Relaxed structures from a DFT study of atomic F adsorbed on α-quartz SiO2(10-10) with 7.6 vicinal silanols per nm²

They can include metastable forms and reference structures, such as a clean host or a free molecule. Learned potentials proposed many of the starting structures, and made any amorphous part.

A slab (FH20O70Si30, net moment 1 μB), relaxed in r2SCAN+rVV10 with the first 50 atoms held:
121
Lattice="11.1211 0 0 0.9374 11.7659 0 0 0 26" pbc="T T F"
O 2.27 1.44 5
O 9.13 3.794 5
O 4.869 6.147 5
O 11.729 8.5 5
O 7.468 10.853 5
H 1.326 1.627 5.058
H 8.186 3.98 5.058
H 3.925 6.333 5.058
H 10.785 8.686 5.058
H 6.524 11.04 5.058
H 9.507 0.821 5.15
H 5.245 3.174 5.15
H 0.985 5.527 5.15
H 7.845 7.88 5.15
H 3.584 10.234 5.15
O 10.154 1.363 5.607
O 5.894 3.716 5.607
O 1.633 6.069 5.607
O 8.493 8.422 5.607
O 4.232 10.776 5.607
Si 2.844 0.477 6.166
Si 9.704 2.83 6.166
Si 5.443 5.183 6.166
Si 1.182 7.536 6.166
Si 8.042 9.889 6.166
O 4.239 1.069 6.729
O 11.099 3.422 6.729
O 6.838 5.776 6.729
O 2.577 8.129 6.729
O 9.437 10.482 6.729
O 1.736 0.404 7.335
O 8.596 2.757 7.335
O 4.335 5.111 7.335
O 11.195 7.464 7.335
O 6.935 9.817 7.335
O 6.589 1.14 7.897
O 2.328 3.493 7.897
O 9.188 5.846 7.897
O 4.928 8.199 7.897
O 11.788 10.553 7.897
Si 5.005 1.33 8.123
Si 0.744 3.684 8.123
Si 7.604 6.037 8.123
Si 3.343 8.39 8.123
Si 10.203 10.743 8.123
Si 8.002 1.723 8.425
Si 3.741 4.076 8.425
Si 10.601 6.429 8.425
Si 6.34 8.782 8.425
Si 2.079 11.135 8.425
O 4.743 2.835 8.648
O 3.086 9.898 8.647
O 9.006 0.482 8.654
O 0.483 5.189 8.652
O 7.341 7.542 8.657
O 11.304 2.632 9.207
O 7.066 4.985 9.221
O 2.804 7.338 9.219
O 9.603 9.686 9.185
O 4.475 0.295 9.259
O 0.957 0.161 9.815
O 7.807 2.502 9.82
O 3.547 4.857 9.819
O 10.392 7.214 9.813
O 6.116 9.57 9.82
Si 0.646 1.64 10.385
Si 7.527 3.986 10.398
Si 3.242 6.337 10.403
Si 10.047 8.691 10.374
Si 5.818 11.032 10.437
O 11.376 9.312 11.039
O 1.996 2.234 11.061
O 8.887 4.54 11.08
O 4.59 6.877 11.116
O 7.13 11.562 11.206
O 10.56 1.547 11.442
O 1.995 6.234 11.421
O 8.818 8.564 11.41
O 6.314 3.899 11.454
O 4.519 10.889 11.455
O 2.668 9.361 12.063
O 4.357 2.32 12.268
O 9.564 11.728 12.289
Si 2.779 2.582 12.423
O 11.215 4.634 12.368
O 6.934 6.957 12.383
Si 1.106 9.591 12.38
Si 7.05 0.182 12.523
Si 9.626 4.88 12.477
Si 5.35 7.231 12.499
Si 10.078 0.591 12.658
Si 5.799 2.961 12.667
Si 1.531 5.323 12.678
Si 8.38 7.641 12.672
O 5.188 8.793 12.842
O 0.927 11.133 12.839
O 6.817 1.732 12.89
O 2.575 4.105 12.872
O 9.428 6.429 12.858
Si 4.01 9.903 12.867
O 4.801 11.309 13.514
H 3.239 0.327 13.645
O 2.292 1.567 13.624
O 11.705 8.6 13.573
O 9.066 3.908 13.668
O 4.777 6.287 13.706
O 7.566 10.995 13.779
H 1.375 1.548 13.936
H 10.797 8.692 13.898
O 10.177 1.429 14.034
H 9.768 2.317 14.035
O 5.843 3.805 14.039
H 8.154 4.008 13.975
H 5.432 4.694 14.032
O 1.657 6.187 14.033
H 3.858 6.39 14
H 1.271 7.088 14.007
O 8.523 8.505 14.025
H 8.158 9.415 14.023
H 6.621 11.033 13.993
F 3.334 9.691 14.341

A slab (FH20O70Si30, net moment 1 μB), relaxed in r2SCAN+rVV10 with the first 50 atoms held:
121
Lattice="11.1211 0 0 0.9374 11.7659 0 0 0 26" pbc="T T F"
O 2.27 1.44 5
O 9.13 3.794 5
O 4.869 6.147 5
O 11.729 8.5 5
O 7.468 10.853 5
H 1.326 1.627 5.058
H 8.186 3.98 5.058
H 3.925 6.333 5.058
H 10.785 8.686 5.058
H 6.524 11.04 5.058
H 9.507 0.821 5.15
H 5.245 3.174 5.15
H 0.985 5.527 5.15
H 7.845 7.88 5.15
H 3.584 10.234 5.15
O 10.154 1.363 5.607
O 5.894 3.716 5.607
O 1.633 6.069 5.607
O 8.493 8.422 5.607
O 4.232 10.776 5.607
Si 2.844 0.477 6.166
Si 9.704 2.83 6.166
Si 5.443 5.183 6.166
Si 1.182 7.536 6.166
Si 8.042 9.889 6.166
O 4.239 1.069 6.729
O 11.099 3.422 6.729
O 6.838 5.776 6.729
O 2.577 8.129 6.729
O 9.437 10.482 6.729
O 1.736 0.404 7.335
O 8.596 2.757 7.335
O 4.335 5.111 7.335
O 11.195 7.464 7.335
O 6.935 9.817 7.335
O 6.589 1.14 7.897
O 2.328 3.493 7.897
O 9.188 5.846 7.897
O 4.928 8.199 7.897
O 11.788 10.553 7.897
Si 5.005 1.33 8.123
Si 0.744 3.684 8.123
Si 7.604 6.037 8.123
Si 3.343 8.39 8.123
Si 10.203 10.743 8.123
Si 8.002 1.723 8.425
Si 3.741 4.076 8.425
Si 10.601 6.429 8.425
Si 6.34 8.782 8.425
Si 2.079 11.135 8.425
O 4.747 2.838 8.646
O 7.343 7.541 8.649
O 9.001 0.482 8.657
O 0.484 5.189 8.654
O 3.083 9.895 8.653
O 4.464 0.277 9.217
O 11.263 2.626 9.184
O 2.781 7.337 9.205
O 9.666 9.69 9.22
O 7.073 5.001 9.257
O 0.932 0.154 9.813
O 7.779 2.51 9.82
O 3.557 4.868 9.815
O 10.406 7.207 9.82
O 6.146 9.564 9.819
Si 0.589 1.632 10.372
Si 7.481 3.973 10.435
Si 3.248 6.347 10.383
Si 10.128 8.692 10.398
Si 5.842 11.044 10.401
O 1.922 2.255 11.031
O 4.6 6.944 11.052
O 11.491 9.245 11.076
O 7.19 11.587 11.111
O 8.794 4.506 11.2
O 10.486 1.508 11.413
O 2.045 6.256 11.445
O 4.597 10.941 11.422
O 6.184 3.829 11.455
O 8.918 8.607 11.456
O 4.334 2.3 12.055
O 11.229 4.67 12.283
O 6.96 7.026 12.263
Si 2.772 2.531 12.373
Si 5.381 7.288 12.417
O 2.695 9.342 12.367
O 9.535 11.666 12.374
Si 7.013 0.172 12.495
Si 9.653 4.888 12.518
Si 1.106 9.586 12.475
Si 10.043 0.582 12.671
Si 1.559 5.296 12.656
Si 8.4 7.667 12.666
Si 4.134 10.029 12.677
O 6.848 1.733 12.845
O 2.59 4.071 12.835
Si 5.672 2.846 12.862
O 9.419 6.437 12.888
O 5.176 8.81 12.87
O 0.905 11.134 12.855
O 6.47 4.248 13.513
O 2.249 1.536 13.564
H 5.845 5.032 13.642
O 4.892 6.268 13.613
O 11.667 8.612 13.664
O 7.38 10.99 13.7
O 9.229 3.934 13.772
H 1.344 1.634 13.895
H 3.977 6.251 13.929
H 2.94 0.028 14.007
O 10.18 1.442 14.027
H 9.818 2.353 14.023
H 8.284 3.973 13.986
O 1.654 6.132 14.034
H 1.247 7.02 14.034
O 8.443 8.509 14.039
H 10.755 8.713 13.972
H 8.033 9.398 14.031
O 4.263 10.892 14.032
H 6.462 11.095 13.996
F 4.986 2.645 14.334

A slab (FH20O70Si30, net moment 1 μB), relaxed in r2SCAN+rVV10 with the first 50 atoms held:
121
Lattice="11.1211 0 0 0.9374 11.7659 0 0 0 26" pbc="T T F"
O 2.27 1.44 5
O 9.13 3.794 5
O 4.869 6.147 5
O 11.729 8.5 5
O 7.468 10.853 5
H 1.326 1.627 5.058
H 8.186 3.98 5.058
H 3.925 6.333 5.058
H 10.785 8.686 5.058
H 6.524 11.04 5.058
H 9.507 0.821 5.15
H 5.245 3.174 5.15
H 0.985 5.527 5.15
H 7.845 7.88 5.15
H 3.584 10.234 5.15
O 10.154 1.363 5.607
O 5.894 3.716 5.607
O 1.633 6.069 5.607
O 8.493 8.422 5.607
O 4.232 10.776 5.607
Si 2.844 0.477 6.166
Si 9.704 2.83 6.166
Si 5.443 5.183 6.166
Si 1.182 7.536 6.166
Si 8.042 9.889 6.166
O 4.239 1.069 6.729
O 11.099 3.422 6.729
O 6.838 5.776 6.729
O 2.577 8.129 6.729
O 9.437 10.482 6.729
O 1.736 0.404 7.335
O 8.596 2.757 7.335
O 4.335 5.111 7.335
O 11.195 7.464 7.335
O 6.935 9.817 7.335
O 6.589 1.14 7.897
O 2.328 3.493 7.897
O 9.188 5.846 7.897
O 4.928 8.199 7.897
O 11.788 10.553 7.897
Si 5.005 1.33 8.123
Si 0.744 3.684 8.123
Si 7.604 6.037 8.123
Si 3.343 8.39 8.123
Si 10.203 10.743 8.123
Si 8.002 1.723 8.425
Si 3.741 4.076 8.425
Si 10.601 6.429 8.425
Si 6.34 8.782 8.425
Si 2.079 11.135 8.425
O 9.004 0.481 8.648
O 7.347 7.545 8.647
O 4.744 2.835 8.653
O 0.48 5.189 8.657
O 3.083 9.895 8.654
O 4.441 0.277 9.204
O 11.325 2.631 9.219
O 7.062 4.984 9.216
O 2.742 7.332 9.184
O 9.673 9.707 9.257
O 0.946 0.148 9.82
O 7.807 2.504 9.819
O 3.532 4.861 9.813
O 10.377 7.216 9.82
O 6.156 9.574 9.815
Si 0.668 1.633 10.396
Si 7.503 3.984 10.4
Si 3.188 6.338 10.372
Si 10.08 8.679 10.435
Si 5.847 11.054 10.382
O 4.52 6.961 11.033
O 7.199 11.65 11.049
O 2.03 2.188 11.072
O 8.852 4.526 11.109
O 11.394 9.211 11.199
O 6.259 3.881 11.422
O 1.962 6.213 11.411
O 4.643 10.963 11.444
O 10.58 1.549 11.455
O 8.783 8.536 11.454
O 6.933 7.007 12.054
O 2.708 9.375 12.28
O 9.56 11.732 12.258
Si 7.044 0.227 12.414
O 4.356 2.28 12.362
O 11.196 4.604 12.373
Si 5.371 7.238 12.374
Si 2.767 2.526 12.471
Si 9.612 4.876 12.493
Si 1.131 9.594 12.517
Si 10.062 0.606 12.664
Si 5.793 2.967 12.675
Si 1.52 5.287 12.669
Si 4.157 10.003 12.655
O 9.446 6.436 12.844
O 5.189 8.778 12.835
O 6.836 1.748 12.869
O 2.567 4.075 12.854
Si 8.272 7.551 12.862
O 0.898 11.143 12.885
O 9.073 8.951 13.511
O 4.85 6.243 13.565
H 8.449 9.736 13.64
O 7.493 10.971 13.607
O 2.206 1.552 13.659
O 9.041 3.927 13.698
O 0.71 8.64 13.771
H 3.945 6.341 13.896
H 6.579 10.953 13.926
O 10.101 1.446 14.038
H 1.294 1.653 13.968
H 9.693 2.336 14.028
O 5.918 3.827 14.032
H 8.123 4.031 13.994
H 5.535 4.73 14.006
O 1.656 6.147 14.025
H 1.295 7.058 14.022
H 10.886 8.68 13.987
O 4.251 10.839 14.032
H 3.844 11.728 14.032
F 7.585 7.351 14.333

A slab (FH20O70Si30, net moment 1 μB), relaxed in r2SCAN+rVV10 with the first 50 atoms held:
121
Lattice="11.1211 0 0 0.9374 11.7659 0 0 0 26" pbc="T T F"
O 2.27 1.44 5
O 9.13 3.794 5
O 4.869 6.147 5
O 11.729 8.5 5
O 7.468 10.853 5
H 1.326 1.627 5.058
H 8.186 3.98 5.058
H 3.925 6.333 5.058
H 10.785 8.686 5.058
H 6.524 11.04 5.058
H 9.507 0.821 5.15
H 5.245 3.174 5.15
H 0.985 5.527 5.15
H 7.845 7.88 5.15
H 3.584 10.234 5.15
O 10.154 1.363 5.607
O 5.894 3.716 5.607
O 1.633 6.069 5.607
O 8.493 8.422 5.607
O 4.232 10.776 5.607
Si 2.844 0.477 6.166
Si 9.704 2.83 6.166
Si 5.443 5.183 6.166
Si 1.182 7.536 6.166
Si 8.042 9.889 6.166
O 4.239 1.069 6.729
O 11.099 3.422 6.729
O 6.838 5.776 6.729
O 2.577 8.129 6.729
O 9.437 10.482 6.729
O 1.736 0.404 7.335
O 8.596 2.757 7.335
O 4.335 5.111 7.335
O 11.195 7.464 7.335
O 6.935 9.817 7.335
O 6.589 1.14 7.897
O 2.328 3.493 7.897
O 9.188 5.846 7.897
O 4.928 8.199 7.897
O 11.788 10.553 7.897
Si 5.005 1.33 8.123
Si 0.744 3.684 8.123
Si 7.604 6.037 8.123
Si 3.343 8.39 8.123
Si 10.203 10.743 8.123
Si 8.002 1.723 8.425
Si 3.741 4.076 8.425
Si 10.601 6.429 8.425
Si 6.34 8.782 8.425
Si 2.079 11.135 8.425
O 4.744 2.835 8.649
O 9.007 0.483 8.652
O 0.484 5.189 8.652
O 7.342 7.542 8.655
O 3.082 9.895 8.652
O 4.442 0.283 9.22
O 11.317 2.629 9.213
O 7.06 4.988 9.218
O 2.802 7.346 9.236
O 9.613 9.688 9.192
O 0.944 0.148 9.821
O 7.81 2.507 9.818
O 3.582 4.871 9.817
O 10.389 7.215 9.814
O 6.114 9.567 9.819
Si 0.67 1.637 10.39
Si 7.511 3.987 10.398
Si 3.226 6.329 10.417
Si 10.01 8.68 10.383
Si 5.823 11.047 10.4
O 2.043 2.204 11.035
O 8.86 4.551 11.096
O 11.314 9.277 11.123
O 7.164 11.61 11.093
O 4.526 6.926 11.184
O 6.288 3.906 11.441
O 1.977 6.143 11.42
O 8.745 8.542 11.373
O 10.611 1.568 11.479
O 4.595 10.954 11.459
O 2.581 9.348 12.2
O 9.555 11.734 12.151
O 4.371 2.311 12.293
Si 7.05 0.202 12.436
Si 2.781 2.48 12.447
O 11.155 4.653 12.424
Si 9.566 4.898 12.508
O 6.845 7.066 12.484
Si 1.007 9.595 12.471
Si 10.023 0.609 12.645
Si 5.252 7.26 12.59
Si 3.993 10.013 12.613
Si 5.807 2.96 12.667
Si 1.512 5.253 12.695
Si 8.332 7.686 12.689
O 6.851 1.746 12.849
O 2.497 3.994 12.927
O 9.347 6.45 12.874
O 11.968 11.138 12.899
O 4.998 8.816 12.988
O 2.306 1.395 13.573
O 8.984 3.941 13.696
O 11.655 8.603 13.681
O 7.516 11.011 13.663
O 4.703 6.276 13.768
H 1.409 1.374 13.927
O 9.989 1.422 14.032
H 9.61 2.323 14.021
O 5.901 3.814 14.033
H 8.059 4.03 13.976
O 1.699 6.155 14.027
H 3.763 6.309 14.017
H 1.272 7.036 14.019
O 8.561 8.59 14.006
H 10.734 8.656 13.985
H 8.16 9.488 14.001
O 3.859 10.874 14.031
H 5.449 4.681 14.057
H 6.909 11.422 14.318
H 4.929 11.76 14.746
F 4.767 0.425 15.124

A slab (FH20O70Si30, net moment 1 μB), relaxed in r2SCAN+rVV10 with the first 50 atoms held:
121
Lattice="11.1211 0 0 0.9374 11.7659 0 0 0 26" pbc="T T F"
O 2.27 1.44 5
O 9.13 3.794 5
O 4.869 6.147 5
O 11.729 8.5 5
O 7.468 10.853 5
H 1.326 1.627 5.058
H 8.186 3.98 5.058
H 3.925 6.333 5.058
H 10.785 8.686 5.058
H 6.524 11.04 5.058
H 9.507 0.821 5.15
H 5.245 3.174 5.15
H 0.985 5.527 5.15
H 7.845 7.88 5.15
H 3.584 10.234 5.15
O 10.154 1.363 5.607
O 5.894 3.716 5.607
O 1.633 6.069 5.607
O 8.493 8.422 5.607
O 4.232 10.776 5.607
Si 2.844 0.477 6.166
Si 9.704 2.83 6.166
Si 5.443 5.183 6.166
Si 1.182 7.536 6.166
Si 8.042 9.889 6.166
O 4.239 1.069 6.729
O 11.099 3.422 6.729
O 6.838 5.776 6.729
O 2.577 8.129 6.729
O 9.437 10.482 6.729
O 1.736 0.404 7.335
O 8.596 2.757 7.335
O 4.335 5.111 7.335
O 11.195 7.464 7.335
O 6.935 9.817 7.335
O 6.589 1.14 7.897
O 2.328 3.493 7.897
O 9.188 5.846 7.897
O 4.928 8.199 7.897
O 11.788 10.553 7.897
Si 5.005 1.33 8.123
Si 0.744 3.684 8.123
Si 7.604 6.037 8.123
Si 3.343 8.39 8.123
Si 10.203 10.743 8.123
Si 8.002 1.723 8.425
Si 3.741 4.076 8.425
Si 10.601 6.429 8.425
Si 6.34 8.782 8.425
Si 2.079 11.135 8.425
O 9.005 0.481 8.649
O 4.746 2.836 8.652
O 0.481 5.189 8.655
O 7.343 7.542 8.652
O 3.084 9.896 8.65
O 4.452 0.276 9.215
O 11.325 2.634 9.217
O 7.064 4.994 9.24
O 2.757 7.334 9.193
O 9.637 9.693 9.214
O 0.949 0.154 9.819
O 7.853 2.519 9.817
O 3.528 4.862 9.814
O 10.375 7.212 9.819
O 6.136 9.558 9.822
Si 0.67 1.639 10.395
Si 7.496 3.977 10.417
Si 3.154 6.328 10.385
Si 10.084 8.694 10.395
Si 5.888 11.053 10.389
O 7.296 11.625 10.959
O 2.029 2.197 11.077
O 4.459 6.913 11.132
O 11.423 9.263 11.083
O 8.796 4.581 11.181
O 6.259 3.774 11.432
O 1.883 6.199 11.371
O 10.581 1.582 11.454
O 8.855 8.604 11.452
O 4.76 10.996 11.529
O 2.721 9.412 12.054
O 6.835 7.016 12.218
O 9.595 11.743 12.256
Si 7.064 0.121 12.385
O 4.304 2.302 12.432
Si 1.165 9.63 12.397
Si 2.716 2.551 12.498
O 11.11 4.723 12.491
Si 5.255 7.235 12.491
Si 9.518 4.915 12.59
Si 8.253 7.67 12.611
Si 10.089 0.616 12.658
Si 5.788 2.881 12.703
Si 1.479 5.34 12.686
Si 4.106 10.03 12.657
O 0.945 11.166 12.831
O 6.757 1.606 12.937
O 2.496 4.103 12.857
O 5.056 8.758 12.95
O 9.256 6.47 12.988
O 7.384 10.739 13.383
O 0.731 8.672 13.644
O 2.112 1.608 13.686
O 4.805 6.21 13.682
O 8.967 3.927 13.764
O 10.153 1.455 14.037
H 1.19 1.715 13.966
O 5.988 3.778 14.038
H 8.024 3.958 14.008
H 5.559 4.659 14.028
O 1.717 6.236 14.006
H 3.887 6.261 13.997
H 1.343 7.146 13.992
O 8.151 8.544 14.027
O 3.921 10.811 14.043
H 3.588 11.727 14.009
H 9.709 2.326 14.051
H 11.26 9.095 14.299
H 7.227 10.917 14.313
H 9.246 9.379 14.662
F 9.978 9.893 15.04
